Relaxed structures from a DFT study of interstitial O in Al2O3 (R-3c)

They can include metastable forms and reference structures, such as a clean host or a free molecule. Learned potentials proposed many of the starting structures, and made any amorphous part.

A periodic cell (Al76O115, charge +1, net moment 1 μB), relaxed in DD-r2SCAN (32.2% exact exchange):
191
Lattice="4.7188 10.8976 -4.2966 7.0782 -9.5354 -4.2966 -11.797 -1.3622 -4.2966" pbc="T T T"
O -0.723 -1.484 -11.815
O 1.623 0.097 -11.82
O -0.917 1.357 -11.827
Al -0.007 -0.007 -10.987
Al 0.001 -2.73 -10.503
Al 2.351 1.349 -10.491
Al -2.345 1.363 -10.519
O -3.824 -4.08 -9.66
O -1.641 -2.838 -9.661
O 3.079 -2.838 -9.668
O -3.997 -1.251 -9.668
O 0.726 -1.262 -9.668
O 5.442 -1.257 -9.665
O -1.44 0 -9.676
O 3.272 -0.01 -9.658
O -3.991 1.247 -9.686
O 0.727 1.242 -9.673
O 5.434 1.247 -9.666
O -1.608 2.843 -9.701
O 3.078 2.829 -9.663
O -3.791 4.09 -9.689
O 0.913 4.091 -9.667
O -1.632 5.351 -9.678
O -1.675 -5.326 -9.639
O 0.91 -4.11 -9.645
Al -4.711 2.727 -8.927
Al -4.738 -5.453 -8.832
Al -2.353 -1.355 -8.837
Al 2.362 -1.366 -8.827
Al 7.08 -1.363 -8.829
Al 0.016 2.717 -8.841
Al 4.712 2.715 -8.823
Al -2.359 6.819 -8.83
Al -0.127 -5.287 -8.694
Al -4.73 -8.173 -8.357
Al -4.706 -0.005 -8.361
Al 0.019 -0.016 -8.368
Al 9.438 -0.003 -8.357
Al -2.305 4.109 -8.4
Al -4.721 8.164 -8.353
Al -2.434 -4.058 -8.343
Al 2.363 -4.072 -8.345
Al 4.717 -0.007 -8.348
Al 2.361 4.094 -8.341
O -3.139 2.676 -7.624
O -0.95 -9.581 -7.493
O -3.09 -8.289 -7.517
O -5.446 -6.696 -7.531
O -0.748 -6.688 -7.475
O -3.291 -5.445 -7.509
O 1.396 -5.384 -7.462
O -5.45 -4.189 -7.517
O -0.794 -4.153 -7.469
O 3.995 -4.201 -7.523
O -3.105 -2.598 -7.511
O 1.63 -2.612 -7.514
O 6.357 -2.615 -7.516
O -0.912 -1.364 -7.522
O 3.807 -1.371 -7.518
O 8.524 -1.362 -7.515
O -5.64 -1.343 -7.505
O -3.062 -0.118 -7.537
O 1.645 -0.116 -7.52
O 6.354 -0.111 -7.517
O -5.41 1.495 -7.499
O -0.671 1.462 -7.534
O 3.999 1.468 -7.514
O 8.715 1.47 -7.527
O 1.461 2.726 -7.517
O 6.164 2.721 -7.516
O -5.383 3.949 -7.52
O -0.699 3.98 -7.528
O 3.997 3.975 -7.512
O 8.712 3.974 -7.53
O -7.79 5.543 -7.502
O -3.066 5.556 -7.539
O 1.639 5.566 -7.509
O -5.631 6.799 -7.513
O -0.911 6.818 -7.518
O -3.087 8.055 -7.514
Al -7.103 1.31 -6.758
Al -7.076 -6.811 -6.708
Al -2.389 -6.81 -6.66
Al 2.339 -6.798 -6.678
Al -4.735 -2.716 -6.674
Al -0.002 -2.701 -6.656
Al 4.721 -2.728 -6.681
Al 9.435 -2.72 -6.677
Al -2.25 1.293 -6.7
Al 2.363 1.355 -6.685
Al 7.082 1.359 -6.69
Al -4.698 5.457 -6.691
Al 0.008 5.457 -6.68
Al 4.716 5.451 -6.68
Al -2.361 9.51 -6.663
Al -4.393 2.719 -6.425
Al 2.35 -9.54 -6.205
Al -4.721 -5.438 -6.208
Al 4.708 -5.45 -6.21
Al -7.085 -1.36 -6.202
Al -2.364 -1.376 -6.204
Al 2.364 -1.364 -6.206
Al 7.072 -1.359 -6.208
Al -9.46 2.724 -6.198
Al 0.029 2.737 -6.211
Al 4.715 2.717 -6.211
Al -2.352 6.803 -6.207
Al 2.364 6.812 -6.196
Al 7.081 6.819 -6.212
Al -0.014 -5.444 -6.131
O 3.069 -8.062 -5.383
O 0.906 -6.815 -5.356
O 5.619 -6.813 -5.382
O 3.072 -5.559 -5.376
O 7.787 -5.562 -5.37
O -8.713 -3.973 -5.369
O -4.003 -3.967 -5.366
O 5.433 -3.977 -5.375
O -6.171 -2.707 -5.364
O -1.452 -2.717 -5.353
O 3.271 -2.725 -5.37
O -8.716 -1.468 -5.368
O -4.004 -1.463 -5.37
O 0.732 -1.475 -5.364
O 5.44 -1.471 -5.369
O -1.594 0.084 -5.382
O 3.084 0.108 -5.373
O -6.368 0.188 -5.375
O -8.55 1.349 -5.355
O -3.698 1.309 -5.433
O 0.923 1.362 -5.371
O 5.635 1.369 -5.358
O -1.605 2.61 -5.383
O 3.087 2.613 -5.364
O -6.685 2.715 -5.368
O -3.89 4.234 -5.448
O 0.735 4.202 -5.366
O 5.441 4.191 -5.372
O 3.283 5.448 -5.36
O -1.425 5.455 -5.371
O 0.732 6.704 -5.363
O 5.452 6.692 -5.357
O 3.083 8.282 -5.363
O 0.909 9.535 -5.374
O -1.65 -5.554 -5.343
O 0.71 -3.966 -5.344
O -5.435 2.731 -5.015
Al 4.709 -8.177 -4.547
Al -2.371 -4.076 -4.519
Al 2.358 -4.083 -4.531
Al -9.484 -0.024 -4.535
Al -4.712 0.012 -4.545
Al 0.016 -0.007 -4.531
Al 4.717 -0.006 -4.54
Al -2.317 4.091 -4.532
Al 2.365 4.087 -4.533
Al 4.718 8.169 -4.533
Al 2.354 -6.814 -4.058
Al -4.721 -2.716 -4.052
Al 4.713 -2.72 -4.059
Al -2.344 1.359 -4.073
Al 2.344 1.359 -4.07
Al 4.736 5.445 -4.053
Al 0.012 5.456 -4.056
Al -0.004 -2.723 -4.041
Al -7.196 1.301 -3.96
O -3.108 2.836 -3.253
O 1.635 -5.34 -3.219
O -0.916 -4.083 -3.207
O 3.803 -4.084 -3.229
O -3.087 -2.828 -3.217
O 1.636 -2.834 -3.213
O -0.725 -1.251 -3.215
O -5.456 -1.24 -3.23
O 3.996 -1.249 -3.219
O -3.287 0.012 -3.232
O 1.445 -0.001 -3.22
O -0.723 1.25 -3.228
O 3.982 1.235 -3.234
O -5.495 1.256 -3.221
O 1.638 2.834 -3.218
O -0.913 4.086 -3.226
O 3.813 4.077 -3.217
O 1.644 5.337 -3.211
Al -2.367 -1.357 -2.387
Al 2.359 -1.361 -2.384
Al -0.007 2.719 -2.389
Al -0.009 -0.009 -1.912
O 0.914 -1.366 -1.071
O -1.645 -0.113 -1.08
O 0.704 1.468 -1.078

A periodic cell (Al76O115), relaxed in DD-r2SCAN (32.2% exact exchange):
191
Lattice="4.7188 10.8976 -4.2966 7.0782 -9.5354 -4.2966 -11.797 -1.3622 -4.2966" pbc="T T T"
O -0.723 -1.473 -11.823
O 1.637 0.111 -11.822
O -0.913 1.363 -11.815
Al 0 -0.006 -10.985
Al -0.002 -2.728 -10.509
Al -2.362 1.362 -10.504
Al 2.362 1.356 -10.507
O -1.633 -5.331 -9.657
O -3.804 -4.083 -9.66
O 0.913 -4.088 -9.671
O -1.636 -2.832 -9.664
O 3.082 -2.84 -9.676
O -3.998 -1.251 -9.665
O 0.717 -1.261 -9.688
O 5.445 -1.253 -9.671
O -1.447 -0.004 -9.674
O 3.284 -0.01 -9.685
O 0.724 1.25 -9.672
O 5.445 1.249 -9.671
O -3.997 1.252 -9.666
O -1.645 2.846 -9.679
O 3.076 2.824 -9.655
O -3.809 4.09 -9.668
O 0.909 4.079 -9.658
O -1.642 5.345 -9.668
Al 2.359 -1.378 -8.856
Al -4.721 -5.444 -8.824
Al 0.004 -5.447 -8.826
Al -2.36 -1.361 -8.831
Al 7.08 -1.351 -8.828
Al -4.718 2.726 -8.829
Al -0.016 2.715 -8.845
Al 4.723 2.717 -8.831
Al -2.364 6.817 -8.836
Al -2.36 -4.088 -8.351
Al 2.361 -4.097 -8.356
Al -4.72 0 -8.354
Al -0.002 0.002 -8.365
Al 4.726 -0.018 -8.368
Al 9.437 0.002 -8.353
Al -2.368 4.096 -8.362
Al -4.72 8.176 -8.363
Al -4.719 -8.166 -8.348
Al 2.353 4.078 -8.344
O 1.684 -0.168 -7.614
O -0.77 1.507 -7.576
O -0.913 -9.535 -7.519
O -3.082 -8.284 -7.513
O -5.444 -6.698 -7.511
O -0.724 -6.705 -7.51
O 1.446 -5.458 -7.52
O -3.274 -5.448 -7.509
O -5.446 -4.196 -7.52
O -0.724 -4.205 -7.517
O 4.001 -4.203 -7.52
O -3.082 -2.614 -7.518
O 1.639 -2.64 -7.521
O 6.361 -2.611 -7.516
O -5.634 -1.363 -7.521
O -0.905 -1.358 -7.51
O 3.819 -1.378 -7.522
O 8.525 -1.354 -7.513
O -3.084 -0.113 -7.519
O 6.356 -0.11 -7.519
O -5.439 1.474 -7.517
O 4.012 1.46 -7.533
O 8.713 1.474 -7.516
O -3.279 2.732 -7.523
O 1.433 2.711 -7.485
O 6.163 2.721 -7.516
O -5.44 3.98 -7.519
O -0.725 4.015 -7.525
O 3.991 3.965 -7.512
O 8.713 3.975 -7.52
O -7.8 5.564 -7.517
O -3.085 5.565 -7.523
O 1.635 5.564 -7.523
O -5.632 6.812 -7.528
O -0.92 6.827 -7.524
O -3.085 8.066 -7.527
Al 2.396 1.306 -6.752
Al -7.082 -6.811 -6.685
Al -2.362 -6.814 -6.675
Al 2.363 -6.814 -6.681
Al -4.723 -2.726 -6.685
Al 0.003 -2.745 -6.682
Al 4.726 -2.731 -6.684
Al 9.438 -2.714 -6.679
Al -7.067 1.379 -6.669
Al -2.364 1.365 -6.689
Al 7.078 1.361 -6.681
Al 4.721 5.438 -6.677
Al -4.721 5.451 -6.686
Al 0.003 5.501 -6.681
Al -2.358 9.536 -6.688
Al 2.36 -9.535 -6.209
Al -4.723 -5.452 -6.203
Al -0.003 -5.469 -6.204
Al 4.722 -5.453 -6.207
Al -7.075 -1.358 -6.206
Al -2.365 -1.372 -6.208
Al 2.363 -1.387 -6.215
Al 7.08 -1.362 -6.204
Al -9.435 2.741 -6.18
Al -4.714 2.729 -6.206
Al 4.718 2.723 -6.2
Al -0.045 2.847 -6.233
Al -2.364 6.815 -6.212
Al 2.364 6.813 -6.206
Al 7.076 6.812 -6.208
O 0.802 0.818 -5.824
O 3.085 -8.065 -5.37
O 0.915 -6.823 -5.368
O 5.634 -6.808 -5.363
O -1.642 -5.572 -5.366
O 3.085 -5.566 -5.371
O -8.717 -3.97 -5.377
O -4.003 -3.979 -5.371
O 0.721 -4.021 -5.362
O 5.444 -3.979 -5.373
O -6.169 -2.722 -5.376
O -1.454 -2.743 -5.373
O 3.277 -2.735 -5.371
O 0.728 -1.572 -5.359
O -8.72 -1.465 -5.382
O -4.002 -1.476 -5.373
O 5.443 -1.475 -5.37
O -6.352 0.112 -5.367
O -1.664 0.094 -5.351
O 3.082 0.116 -5.376
O -8.511 1.372 -5.351
O -3.809 1.363 -5.371
O 5.631 1.361 -5.369
O -6.349 2.618 -5.366
O -1.662 2.627 -5.391
O 3.082 2.604 -5.364
O -3.997 4.2 -5.37
O 5.443 4.196 -5.369
O 0.729 4.292 -5.382
O -1.452 5.463 -5.37
O 3.278 5.452 -5.368
O 0.723 6.739 -5.377
O 5.442 6.702 -5.371
O 3.082 8.281 -5.371
O 0.913 9.54 -5.369
O 7.797 -5.55 -5.348
O 0.804 1.903 -4.916
Al 4.719 -8.173 -4.532
Al -2.369 -4.096 -4.536
Al 2.363 -4.1 -4.535
Al -0.046 -0.126 -4.508
Al -9.434 0.006 -4.531
Al -4.718 0.001 -4.535
Al 4.718 -0.004 -4.54
Al -2.362 4.093 -4.533
Al 2.364 4.106 -4.524
Al 4.718 8.176 -4.538
Al 2.359 -6.818 -4.058
Al 0.004 -2.781 -4.06
Al -4.719 -2.717 -4.064
Al 4.716 -2.725 -4.061
Al -7.076 1.362 -4.053
Al -2.363 1.358 -4.053
Al 0.006 5.464 -4.058
Al 4.724 5.455 -4.055
Al 2.397 1.415 -3.987
O 1.434 0.009 -3.255
O 1.638 -5.347 -3.219
O -0.917 -4.106 -3.218
O 3.805 -4.089 -3.225
O -3.083 -2.836 -3.227
O 1.638 -2.847 -3.219
O -5.444 -1.252 -3.226
O -0.724 -1.293 -3.217
O 3.99 -1.247 -3.229
O -3.28 -0.007 -3.219
O -0.768 1.214 -3.166
O -5.44 1.252 -3.22
O 4.013 1.261 -3.206
O -3.081 2.834 -3.222
O -0.902 4.079 -3.231
O 3.821 4.1 -3.217
O 1.641 5.362 -3.217
O 1.686 2.89 -3.125
Al -2.368 -1.369 -2.381
Al 2.353 -1.36 -2.397
Al 0 2.72 -2.375
Al -0.013 0.008 -1.896
O 0.912 -1.357 -1.084
O -1.641 -0.12 -1.062
O 0.726 1.474 -1.069

A periodic cell (Al76O115, charge -2), relaxed in DD-r2SCAN (32.2% exact exchange):
191
Lattice="4.7188 10.8976 -4.2966 7.0782 -9.5354 -4.2966 -11.797 -1.3622 -4.2966" pbc="T T T"
O -0.72 -1.483 -11.817
O 1.624 0.116 -11.812
O -0.904 1.365 -11.816
Al -0.019 -0.008 -10.891
Al 0.006 -2.722 -10.509
Al -2.356 1.368 -10.508
Al 2.343 1.351 -10.504
O 0.926 -4.095 -9.673
O 3.111 -2.868 -9.692
O -1.629 -2.823 -9.654
O 0.743 -1.294 -9.716
O 5.459 -1.268 -9.677
O -4.004 -1.245 -9.658
O -1.485 -0.012 -9.728
O 3.311 -0.026 -9.721
O 5.446 1.242 -9.666
O -4.01 1.255 -9.665
O 3.08 2.824 -9.668
O -1.661 2.885 -9.72
O -3.823 4.101 -9.672
O 0.908 4.087 -9.669
O -1.648 5.362 -9.681
O -1.617 -5.305 -9.639
O -3.798 -4.066 -9.65
O 0.737 1.246 -9.605
Al 2.369 -1.413 -8.933
Al -4.712 -5.442 -8.82
Al 0.016 -5.438 -8.817
Al 7.086 -1.37 -8.826
Al -2.323 -1.317 -8.837
Al -4.726 2.73 -8.836
Al -0.05 2.743 -8.812
Al 4.717 2.71 -8.831
Al -2.369 6.814 -8.839
Al -4.736 -8.159 -8.444
Al 2.382 -4.117 -8.355
Al -4.727 -0.003 -8.355
Al 4.723 -0.035 -8.367
Al -2.361 4.088 -8.365
Al 2.344 4.078 -8.353
Al -4.733 8.184 -8.359
Al -2.353 -4.063 -8.341
Al 9.44 0.008 -8.341
Al 0.104 0.134 -8.029
O 1.867 -0.249 -7.704
O -0.967 1.56 -7.731
O -0.916 -9.536 -7.518
O -3.096 -8.287 -7.524
O -5.44 -6.678 -7.518
O -0.726 -6.693 -7.504
O 1.448 -5.461 -7.516
O -3.262 -5.423 -7.495
O -5.442 -4.181 -7.522
O -0.714 -4.19 -7.51
O 4.025 -4.228 -7.524
O 1.659 -2.671 -7.527
O -3.069 -2.598 -7.509
O 6.384 -2.628 -7.511
O -5.643 -1.361 -7.518
O 3.888 -1.428 -7.529
O -0.883 -1.331 -7.498
O 8.526 -1.347 -7.505
O -3.103 -0.116 -7.51
O 6.355 -0.115 -7.515
O -5.453 1.472 -7.519
O 4.002 1.455 -7.531
O 8.688 1.478 -7.527
O 1.442 2.735 -7.514
O 6.151 2.72 -7.519
O -3.32 2.75 -7.524
O -5.441 3.989 -7.525
O -0.734 4.005 -7.537
O 3.984 3.964 -7.513
O 8.69 3.974 -7.51
O -7.796 5.569 -7.512
O -3.08 5.559 -7.53
O 1.64 5.56 -7.522
O -5.62 6.799 -7.539
O -0.91 6.805 -7.52
O -3.084 8.054 -7.534
Al 2.349 1.282 -6.771
Al -7.078 -6.811 -6.699
Al -2.377 -6.818 -6.682
Al 2.364 -6.818 -6.676
Al 4.752 -2.763 -6.685
Al -4.716 -2.717 -6.684
Al 0.022 -2.73 -6.677
Al 9.444 -2.697 -6.671
Al -7.083 1.387 -6.67
Al -2.4 1.39 -6.701
Al 7.072 1.366 -6.681
Al -4.711 5.447 -6.693
Al 0.005 5.415 -6.683
Al 4.716 5.444 -6.686
Al -2.368 9.529 -6.694
Al 2.398 -1.4 -6.265
O 0.618 0.828 -6.299
Al 2.355 -9.549 -6.205
Al -4.726 -5.45 -6.208
Al -0.006 -5.458 -6.198
Al 4.76 -5.494 -6.199
Al -7.082 -1.358 -6.208
Al -2.36 -1.356 -6.2
Al 7.08 -1.352 -6.196
Al -4.73 2.73 -6.211
Al 4.684 2.717 -6.203
Al -2.332 6.796 -6.222
Al 2.357 6.803 -6.208
Al 7.074 6.816 -6.215
Al -9.433 2.773 -6.106
Al 0.071 2.612 -6.049
O 3.076 -8.072 -5.374
O 0.908 -6.82 -5.366
O -1.639 -5.566 -5.363
O 3.082 -5.566 -5.376
O -8.719 -3.969 -5.384
O -4 -3.976 -5.369
O 0.722 -4 -5.366
O 5.454 -3.979 -5.379
O -6.171 -2.723 -5.376
O -1.447 -2.73 -5.375
O 3.287 -2.741 -5.377
O -8.719 -1.465 -5.372
O -4.006 -1.48 -5.37
O 0.754 -1.525 -5.378
O 5.441 -1.468 -5.362
O -6.359 0.109 -5.37
O -1.674 0.111 -5.354
O 3.027 0.121 -5.381
O -3.836 1.357 -5.371
O 5.608 1.36 -5.371
O -6.345 2.623 -5.355
O -1.671 2.6 -5.389
O 3.027 2.593 -5.361
O -3.992 4.189 -5.372
O 0.757 4.235 -5.364
O 5.436 4.192 -5.383
O -1.437 5.44 -5.367
O 3.283 5.452 -5.37
O 0.726 6.708 -5.372
O 5.439 6.706 -5.375
O 3.072 8.261 -5.363
O 0.9 9.52 -5.371
O 5.596 -6.798 -5.309
O 7.823 -5.511 -5.315
O -8.488 1.385 -5.316
Al 0.069 0.098 -4.696
Al 4.727 -8.179 -4.53
Al -2.357 -4.089 -4.532
Al 2.36 -4.095 -4.542
Al -9.457 0.011 -4.535
Al -4.739 -0.012 -4.533
Al 4.684 0.003 -4.54
Al -2.349 4.065 -4.54
Al 2.395 4.112 -4.477
Al 4.71 8.185 -4.532
O 0.618 1.884 -4.444
Al 2.358 -6.82 -4.059
Al -4.722 -2.734 -4.059
Al -0.001 -2.706 -4.059
Al 4.718 -2.722 -4.066
Al 0.027 5.446 -4.062
Al 4.736 5.475 -4.062
Al -2.402 1.322 -4.043
Al -7.085 1.363 -4.044
Al 2.347 1.433 -3.972
O 1.632 -5.345 -3.226
O -0.913 -4.094 -3.227
O 3.804 -4.086 -3.233
O -3.088 -2.843 -3.224
O 1.639 -2.845 -3.223
O -5.464 -1.267 -3.231
O -0.736 -1.29 -3.208
O 3.984 -1.246 -3.232
O -3.326 -0.037 -3.222
O 1.441 -0.02 -3.23
O -5.454 1.247 -3.214
O 3.999 1.26 -3.211
O -3.098 2.829 -3.23
O -0.877 4.046 -3.243
O 3.88 4.141 -3.212
O 1.657 5.387 -3.209
O -0.97 1.155 -3.013
O 1.863 2.964 -3.036
Al 0.103 2.578 -2.717
Al -2.363 -1.374 -2.381
Al 2.342 -1.36 -2.391
Al -0.051 -0.024 -1.931
O 0.908 -1.362 -1.075
O 0.735 1.477 -1.139
O -1.66 -0.161 -1.023

A periodic cell (Al76O115, charge +1, net moment 1 μB), relaxed in r2SCAN:
191
Lattice="4.7594 10.9914 -4.332 7.1392 -9.6175 -4.332 -11.8986 -1.3739 -4.332" pbc="T T T"
O -0.73 -1.496 -11.912
O 1.638 0.1 -11.918
O -0.925 1.369 -11.924
Al -0.006 -0.006 -11.08
Al 0 -2.752 -10.587
Al -2.365 1.375 -10.604
Al 2.372 1.363 -10.577
O -1.452 0 -9.756
O -4.025 1.258 -9.767
O 0.733 1.253 -9.753
O -1.624 2.867 -9.779
O -3.824 4.126 -9.77
O -1.648 5.396 -9.755
O -1.688 -5.372 -9.72
O -3.855 -4.116 -9.739
O 0.922 -4.145 -9.726
O -1.655 -2.862 -9.742
O 3.105 -2.864 -9.747
O -4.031 -1.262 -9.748
O 0.733 -1.272 -9.748
O 5.489 -1.268 -9.745
O 3.3 -0.008 -9.74
O 5.482 1.258 -9.745
O 3.103 2.854 -9.741
O 0.92 4.127 -9.746
Al -4.753 2.75 -9.009
Al -4.777 -5.499 -8.906
Al -2.373 -1.367 -8.912
Al 2.383 -1.375 -8.902
Al 7.14 -1.375 -8.904
Al 0.016 2.741 -8.915
Al 4.752 2.739 -8.898
Al -2.38 6.879 -8.905
Al -0.117 -5.346 -8.777
Al -2.328 4.142 -8.465
Al -4.77 -8.242 -8.423
Al -2.449 -4.095 -8.409
Al 2.381 -4.101 -8.406
Al -4.747 -0.007 -8.429
Al 0.019 -0.016 -8.435
Al 4.758 -0.006 -8.415
Al 9.519 -0.004 -8.423
Al 2.382 4.129 -8.407
Al -4.762 8.236 -8.421
O -3.172 2.7 -7.682
O -0.956 -9.656 -7.557
O -3.118 -8.359 -7.578
O -5.494 -6.753 -7.593
O -3.32 -5.491 -7.57
O -5.498 -4.225 -7.578
O 4.029 -4.237 -7.584
O -3.13 -2.622 -7.573
O 1.643 -2.632 -7.575
O 6.411 -2.637 -7.578
O -5.687 -1.356 -7.569
O -0.919 -1.376 -7.585
O 3.839 -1.382 -7.58
O 8.597 -1.374 -7.577
O -3.089 -0.119 -7.6
O 1.659 -0.116 -7.582
O 6.408 -0.113 -7.58
O -5.459 1.505 -7.566
O -0.678 1.475 -7.597
O 4.033 1.481 -7.576
O 8.79 1.483 -7.59
O 6.216 2.744 -7.579
O 1.472 2.75 -7.578
O -5.434 3.985 -7.585
O -0.707 4.014 -7.588
O 4.031 4.009 -7.574
O 8.787 4.008 -7.592
O -7.857 5.592 -7.564
O -3.097 5.602 -7.597
O 1.652 5.614 -7.57
O -5.682 6.86 -7.576
O -0.921 6.875 -7.579
O -3.114 8.124 -7.576
O -0.756 -6.744 -7.53
O 1.411 -5.425 -7.517
O -0.794 -4.192 -7.537
Al -7.137 -6.869 -6.765
Al -7.162 1.326 -6.806
Al -2.271 1.307 -6.759
Al -4.748 5.507 -6.752
Al -2.409 -6.868 -6.716
Al 2.358 -6.857 -6.739
Al 4.761 -2.751 -6.738
Al -4.775 -2.74 -6.731
Al -0.003 -2.726 -6.714
Al 9.517 -2.743 -6.734
Al 2.383 1.368 -6.742
Al 7.143 1.37 -6.749
Al 0.007 5.503 -6.738
Al 4.756 5.498 -6.738
Al -2.381 9.595 -6.722
Al -4.454 2.734 -6.485
Al 2.372 -9.623 -6.252
Al -4.762 -5.485 -6.256
Al 4.749 -5.496 -6.255
Al -7.146 -1.371 -6.252
Al -2.385 -1.388 -6.254
Al 2.384 -1.375 -6.254
Al 7.133 -1.371 -6.257
Al 4.755 2.74 -6.261
Al 0.029 2.76 -6.26
Al -2.373 6.862 -6.255
Al 7.141 6.879 -6.262
Al -0.015 -5.491 -6.182
Al -9.542 2.748 -6.248
Al 2.384 6.871 -6.245
O -3.727 1.312 -5.479
O -3.918 4.275 -5.496
O 3.097 -8.131 -5.427
O 0.914 -6.872 -5.4
O 5.668 -6.872 -5.426
O -1.665 -5.6 -5.386
O 3.099 -5.607 -5.419
O 7.854 -5.609 -5.414
O -8.789 -4.008 -5.413
O -4.038 -4.001 -5.409
O 0.715 -3.999 -5.388
O 5.48 -4.011 -5.418
O -6.224 -2.731 -5.409
O -1.464 -2.741 -5.399
O 3.299 -2.749 -5.415
O -8.791 -1.481 -5.412
O -4.039 -1.477 -5.414
O 0.737 -1.487 -5.408
O 5.486 -1.483 -5.413
O -1.608 0.085 -5.428
O 3.111 0.11 -5.417
O -6.422 0.181 -5.42
O -8.629 1.36 -5.404
O 0.931 1.374 -5.415
O 5.684 1.38 -5.404
O -1.618 2.632 -5.426
O 3.114 2.636 -5.409
O -6.751 2.716 -5.396
O 0.741 4.239 -5.41
O 5.487 4.228 -5.419
O -1.44 5.501 -5.414
O 3.31 5.495 -5.404
O 0.736 6.761 -5.407
O 5.498 6.751 -5.402
O 3.109 8.353 -5.407
O 0.917 9.616 -5.418
O -5.44 2.756 -5.04
Al 4.75 -8.247 -4.586
Al -2.391 -4.111 -4.558
Al 2.378 -4.118 -4.571
Al -9.564 -0.023 -4.573
Al -4.756 0.01 -4.584
Al 0.017 -0.006 -4.57
Al 4.758 -0.005 -4.579
Al -2.33 4.122 -4.563
Al 2.385 4.122 -4.572
Al 4.758 8.24 -4.573
Al 2.374 -6.872 -4.091
Al -4.762 -2.74 -4.084
Al -0.004 -2.747 -4.073
Al 4.754 -2.743 -4.09
Al -2.364 1.368 -4.103
Al 2.367 1.372 -4.101
Al 0.014 5.503 -4.086
Al 4.775 5.491 -4.085
Al -7.251 1.324 -4.001
O 3.835 -4.119 -3.256
O -5.502 -1.253 -3.255
O -3.314 0.011 -3.258
O 4.019 1.248 -3.259
O -0.729 1.26 -3.254
O -3.134 2.86 -3.281
O -0.92 4.122 -3.25
O 1.649 -5.385 -3.246
O -0.924 -4.117 -3.233
O -3.114 -2.853 -3.244
O 1.651 -2.858 -3.24
O -0.731 -1.261 -3.242
O 4.03 -1.26 -3.246
O 1.458 0 -3.247
O -5.542 1.26 -3.239
O 1.651 2.859 -3.245
O 3.846 4.113 -3.244
O 1.658 5.384 -3.238
Al -2.387 -1.369 -2.408
Al 2.379 -1.372 -2.406
Al -0.006 2.742 -2.409
Al -0.009 -0.009 -1.925
O 0.922 -1.377 -1.08
O -1.659 -0.114 -1.089
O 0.71 1.481 -1.087
